Relaxed surfaces of La23Se32 (P1)

Miller indices refer to the conventional cell with roughly a = 15.1 Å, b = 12.9 Å, c = 7.9 Å, alpha = 90.0°, beta = 80.0°, gamma = 90.0°. A slab's termination, or an adsorbate's site, needn't be the most stable one. Unless it was free, the lattice is the bulk crystal's, which may come from another functional.

A (100) slab (La23Se32), relaxed in r2SCAN with the first 44 atoms held:
55
Lattice="7.8946 0 0 0.0031 12.8977 0 0 0 30.3438" pbc="T T F"
Se 4.01 1.386 6.708
Se 0.075 11.546 6.699
Se 2.705 6.272 7.176
Se 6.651 6.638 7.176
La 4.675 4.093 7.661
La 0.714 8.831 7.654
La 5.783 12.44 8.335
La 1.835 0.476 8.353
Se 7.138 2.381 8.391
Se 3.19 10.533 8.359
La 0.599 4.946 8.998
La 4.54 7.975 8.994
Se 6.935 9.716 10.05
Se 3.019 3.226 10.064
Se 5.629 5.515 10.295
Se 1.67 7.422 10.283
Se 4.067 0.011 10.799
Se 0.126 12.894 10.849
La 5.911 2.396 11.346
La 1.967 10.518 11.302
Se 0.382 4.188 12.124
Se 4.316 8.732 12.13
La 3.268 5.656 12.222
La 7.228 7.256 12.239
La 1.958 1.624 12.685
La 5.892 11.303 12.679
Se 4.302 3.24 13.787
Se 0.377 9.684 13.777
Se 6.93 0.957 14.025
Se 3.037 11.974 14.001
Se 1.424 6.457 14.541
Se 5.366 6.452 14.531
La 7.245 4.084 15.012
La 3.294 8.828 15.026
Se 5.614 10.62 15.842
Se 1.672 2.278 15.867
La 0.656 12.056 15.927
La 4.576 0.826 16.076
La 3.269 4.838 16.402
La 7.198 8.062 16.383
Se 5.677 3.266 17.418
Se 1.676 9.627 17.477
Se 0.349 5.525 17.696
Se 4.339 7.422 17.706
Se 6.774 12.774 18.445
Se 2.73 12.868 18.441
La 4.645 10.385 18.735
La 0.665 2.562 18.823
Se 3.088 4.445 19.544
La 5.847 5.462 19.58
La 1.894 7.192 19.593
Se 7.022 8.563 19.761
La 0.836 11.051 19.894
Se 3.029 9.499 21.045
Se 7.487 3.813 21.118

A (100) slab with H added as an adsorbate (HLa23Se32), relaxed in r2SCAN with the first 44 atoms held:
56
Lattice="7.8946 0 0 0.0031 12.8977 0 0 0 30.3438" pbc="T T F"
Se 4.01 1.386 6.708
Se 0.075 11.546 6.699
Se 2.705 6.272 7.176
Se 6.651 6.638 7.176
La 4.675 4.093 7.661
La 0.714 8.831 7.654
La 5.783 12.44 8.335
La 1.835 0.476 8.353
Se 7.138 2.381 8.391
Se 3.19 10.533 8.359
La 0.599 4.946 8.998
La 4.54 7.975 8.994
Se 6.935 9.716 10.05
Se 3.019 3.226 10.064
Se 5.629 5.515 10.295
Se 1.67 7.422 10.283
Se 4.067 0.011 10.799
Se 0.126 12.894 10.849
La 5.911 2.396 11.346
La 1.967 10.518 11.302
Se 0.382 4.188 12.124
Se 4.316 8.732 12.13
La 3.268 5.656 12.222
La 7.228 7.256 12.239
La 1.958 1.624 12.685
La 5.892 11.303 12.679
Se 4.302 3.24 13.787
Se 0.377 9.684 13.777
Se 6.93 0.957 14.025
Se 3.037 11.974 14.001
Se 1.424 6.457 14.541
Se 5.366 6.452 14.531
La 7.245 4.084 15.012
La 3.294 8.828 15.026
Se 5.614 10.62 15.842
Se 1.672 2.278 15.867
La 0.656 12.056 15.927
La 4.576 0.826 16.076
La 3.269 4.838 16.402
La 7.198 8.062 16.383
Se 5.677 3.266 17.418
Se 1.676 9.627 17.477
Se 0.349 5.525 17.696
Se 4.339 7.422 17.706
Se 2.792 12.832 18.325
Se 6.734 12.774 18.321
La 4.584 10.296 18.75
La 0.755 2.439 19.095
Se 3.162 4.354 19.519
La 5.834 5.543 19.517
Se 6.988 8.644 19.742
La 1.684 6.96 19.901
La 0.845 11.273 19.953
H 0.828 0.649 20.542
Se 2.917 9.458 21.031
Se 0.01 4.571 21.173

A (100) slab with H added as an adsorbate (HLa23Se32), relaxed in r2SCAN with the first 43 atoms held:
56
Lattice="7.8946 0 0 0.0031 12.8977 0 0 0 30.3438" pbc="T T F"
Se 7.419 3.737 6.735
Se 2.977 9.589 6.826
La 0.783 11.101 8.026
Se 7.008 8.591 8.101
Se 3.07 4.47 8.292
La 5.837 5.454 8.263
La 1.891 7.239 8.268
La 0.648 2.589 9.049
La 4.626 10.392 9.137
Se 2.683 12.84 9.605
Se 6.763 12.848 9.644
Se 0.349 5.525 10.147
Se 4.339 7.422 10.137
Se 5.677 3.266 10.426
Se 1.676 9.627 10.366
La 3.269 4.838 11.442
La 7.198 8.062 11.461
La 4.576 0.826 11.768
La 0.656 12.056 11.916
Se 1.672 2.278 11.977
Se 5.614 10.62 12.002
La 7.245 4.084 12.832
La 3.294 8.828 12.818
Se 1.424 6.457 13.303
Se 5.366 6.452 13.312
Se 6.93 0.957 13.819
Se 3.037 11.974 13.843
Se 4.302 3.24 14.056
Se 0.377 9.684 14.067
La 1.958 1.624 15.159
La 5.892 11.303 15.165
La 3.268 5.656 15.621
La 7.228 7.256 15.605
Se 0.382 4.188 15.72
Se 4.316 8.732 15.714
La 5.911 2.396 16.498
La 1.967 10.518 16.542
Se 4.067 0.011 17.045
Se 0.126 12.894 16.995
Se 5.629 5.515 17.549
Se 1.67 7.422 17.56
Se 3.019 3.226 17.78
Se 6.935 9.716 17.794
La 0.626 4.97 18.874
La 4.575 8.004 19.086
Se 7.109 2.4 19.406
Se 2.943 10.505 19.444
La 1.754 0.573 19.502
La 5.631 12.051 19.641
La 4.675 4.03 20.204
La 0.383 8.955 20.305
H 5.882 9.607 20.366
Se 2.714 6.204 20.705
Se 6.661 6.471 20.747
Se 4.006 1.29 21.12
Se 0.09 11.75 21.24

A (100) slab (La23Se32), relaxed in r2SCAN with the first 44 atoms held:
55
Lattice="7.8946 0 0 0.0031 12.8977 0 0 0 30.3438" pbc="T T F"
Se 4.01 1.386 6.708
Se 0.075 11.546 6.699
Se 2.705 6.272 7.176
Se 6.651 6.638 7.176
La 4.675 4.093 7.661
La 0.714 8.831 7.654
La 5.783 12.44 8.335
La 1.835 0.476 8.353
Se 7.138 2.381 8.391
Se 3.19 10.533 8.359
La 0.599 4.946 8.998
La 4.54 7.975 8.994
Se 6.935 9.716 10.05
Se 3.019 3.226 10.064
Se 5.629 5.515 10.295
Se 1.67 7.422 10.283
Se 4.067 0.011 10.799
Se 0.126 12.894 10.849
La 5.911 2.396 11.346
La 1.967 10.518 11.302
Se 0.382 4.188 12.124
Se 4.316 8.732 12.13
La 3.268 5.656 12.222
La 7.228 7.256 12.239
La 1.958 1.624 12.685
La 5.892 11.303 12.679
Se 4.302 3.24 13.787
Se 0.377 9.684 13.777
Se 6.93 0.957 14.025
Se 3.037 11.974 14.001
Se 1.424 6.457 14.541
Se 5.366 6.452 14.531
La 7.245 4.084 15.012
La 3.294 8.828 15.026
Se 5.614 10.62 15.842
Se 1.672 2.278 15.867
La 0.656 12.056 15.927
La 4.576 0.826 16.076
La 3.269 4.838 16.402
La 7.198 8.062 16.383
Se 5.677 3.266 17.418
Se 1.676 9.627 17.477
Se 0.349 5.525 17.696
Se 4.339 7.422 17.706
Se 6.78 12.772 18.486
Se 2.708 12.868 18.475
La 0.67 2.602 18.814
La 4.557 10.316 18.76
Se 3.143 4.28 19.508
La 5.79 5.54 19.509
Se 6.96 8.541 19.792
La 0.824 10.963 19.886
La 1.651 6.832 19.977
Se 7.848 4.45 21.138
Se 2.944 9.315 21.056

A (100) slab with N added as an adsorbate (La23NSe32), relaxed in r2SCAN with the first 43 atoms held:
56
Lattice="7.8946 0 0 0.0031 12.8977 0 0 0 30.3438" pbc="T T F"
Se 7.419 3.737 6.735
Se 2.977 9.589 6.826
La 0.783 11.101 8.026
Se 7.008 8.591 8.101
Se 3.07 4.47 8.292
La 5.837 5.454 8.263
La 1.891 7.239 8.268
La 0.648 2.589 9.049
La 4.626 10.392 9.137
Se 2.683 12.84 9.605
Se 6.763 12.848 9.644
Se 0.349 5.525 10.147
Se 4.339 7.422 10.137
Se 5.677 3.266 10.426
Se 1.676 9.627 10.366
La 3.269 4.838 11.442
La 7.198 8.062 11.461
La 4.576 0.826 11.768
La 0.656 12.056 11.916
Se 1.672 2.278 11.977
Se 5.614 10.62 12.002
La 7.245 4.084 12.832
La 3.294 8.828 12.818
Se 1.424 6.457 13.303
Se 5.366 6.452 13.312
Se 6.93 0.957 13.819
Se 3.037 11.974 13.843
Se 4.302 3.24 14.056
Se 0.377 9.684 14.067
La 1.958 1.624 15.159
La 5.892 11.303 15.165
La 3.268 5.656 15.621
La 7.228 7.256 15.605
Se 0.382 4.188 15.72
Se 4.316 8.732 15.714
La 5.911 2.396 16.498
La 1.967 10.518 16.542
Se 4.067 0.011 17.045
Se 0.126 12.894 16.995
Se 5.629 5.515 17.549
Se 1.67 7.422 17.56
Se 3.019 3.226 17.78
Se 6.935 9.716 17.794
La 0.632 5.05 19.021
Se 7.077 2.461 19.296
La 4.555 8.095 19.438
Se 2.619 10.542 19.407
La 1.614 0.57 19.656
La 5.435 11.808 19.942
La 4.672 3.996 20.296
N 5.74 9.641 20.511
La 7.871 9.175 20.725
Se 2.688 6.056 20.837
Se 6.639 6.299 20.884
Se 3.876 1.333 21.21
Se 7.881 12.048 21.508

A (100) slab with N added as an adsorbate (La23NSe32), relaxed in r2SCAN with the first 44 atoms held:
56
Lattice="7.8946 0 0 0.0031 12.8977 0 0 0 30.3438" pbc="T T F"
Se 4.01 1.386 6.708
Se 0.075 11.546 6.699
Se 2.705 6.272 7.176
Se 6.651 6.638 7.176
La 4.675 4.093 7.661
La 0.714 8.831 7.654
La 5.783 12.44 8.335
La 1.835 0.476 8.353
Se 7.138 2.381 8.391
Se 3.19 10.533 8.359
La 0.599 4.946 8.998
La 4.54 7.975 8.994
Se 6.935 9.716 10.05
Se 3.019 3.226 10.064
Se 5.629 5.515 10.295
Se 1.67 7.422 10.283
Se 4.067 0.011 10.799
Se 0.126 12.894 10.849
La 5.911 2.396 11.346
La 1.967 10.518 11.302
Se 0.382 4.188 12.124
Se 4.316 8.732 12.13
La 3.268 5.656 12.222
La 7.228 7.256 12.239
La 1.958 1.624 12.685
La 5.892 11.303 12.679
Se 4.302 3.24 13.787
Se 0.377 9.684 13.777
Se 6.93 0.957 14.025
Se 3.037 11.974 14.001
Se 1.424 6.457 14.541
Se 5.366 6.452 14.531
La 7.245 4.084 15.012
La 3.294 8.828 15.026
Se 5.614 10.62 15.842
Se 1.672 2.278 15.867
La 0.656 12.056 15.927
La 4.576 0.826 16.076
La 3.269 4.838 16.402
La 7.198 8.062 16.383
Se 5.677 3.266 17.418
Se 1.676 9.627 17.477
Se 0.349 5.525 17.696
Se 4.339 7.422 17.706
Se 2.807 12.779 18.157
Se 6.733 12.771 18.189
La 4.555 10.312 18.807
Se 3.203 4.483 19.484
La 0.838 2.276 19.627
La 5.899 5.605 19.582
Se 6.958 8.607 19.574
La 1.695 7.045 19.941
La 0.83 11.533 20.261
N 0.892 0.623 20.832
Se 3.021 9.454 21.064
Se 0.063 4.954 21.356

A (100) slab (La23Se32), relaxed in r2SCAN with the first 43 atoms held:
55
Lattice="7.8946 0 0 0.0031 12.8977 0 0 0 30.3438" pbc="T T F"
Se 7.419 3.737 6.735
Se 2.977 9.589 6.826
La 0.783 11.101 8.026
Se 7.008 8.591 8.101
Se 3.07 4.47 8.292
La 5.837 5.454 8.263
La 1.891 7.239 8.268
La 0.648 2.589 9.049
La 4.626 10.392 9.137
Se 2.683 12.84 9.605
Se 6.763 12.848 9.644
Se 0.349 5.525 10.147
Se 4.339 7.422 10.137
Se 5.677 3.266 10.426
Se 1.676 9.627 10.366
La 3.269 4.838 11.442
La 7.198 8.062 11.461
La 4.576 0.826 11.768
La 0.656 12.056 11.916
Se 1.672 2.278 11.977
Se 5.614 10.62 12.002
La 7.245 4.084 12.832
La 3.294 8.828 12.818
Se 1.424 6.457 13.303
Se 5.366 6.452 13.312
Se 6.93 0.957 13.819
Se 3.037 11.974 13.843
Se 4.302 3.24 14.056
Se 0.377 9.684 14.067
La 1.958 1.624 15.159
La 5.892 11.303 15.165
La 3.268 5.656 15.621
La 7.228 7.256 15.605
Se 0.382 4.188 15.72
Se 4.316 8.732 15.714
La 5.911 2.396 16.498
La 1.967 10.518 16.542
Se 4.067 0.011 17.045
Se 0.126 12.894 16.995
Se 5.629 5.515 17.549
Se 1.67 7.422 17.56
Se 3.019 3.226 17.78
Se 6.935 9.716 17.794
La 0.598 4.946 18.846
La 4.543 7.975 18.851
La 1.833 0.477 19.487
Se 7.14 2.38 19.456
Se 3.192 10.534 19.487
La 5.782 12.438 19.508
La 4.677 4.092 20.181
La 0.711 8.83 20.188
Se 2.705 6.27 20.668
Se 6.652 6.631 20.665
Se 4.007 1.383 21.139
Se 0.075 11.549 21.147
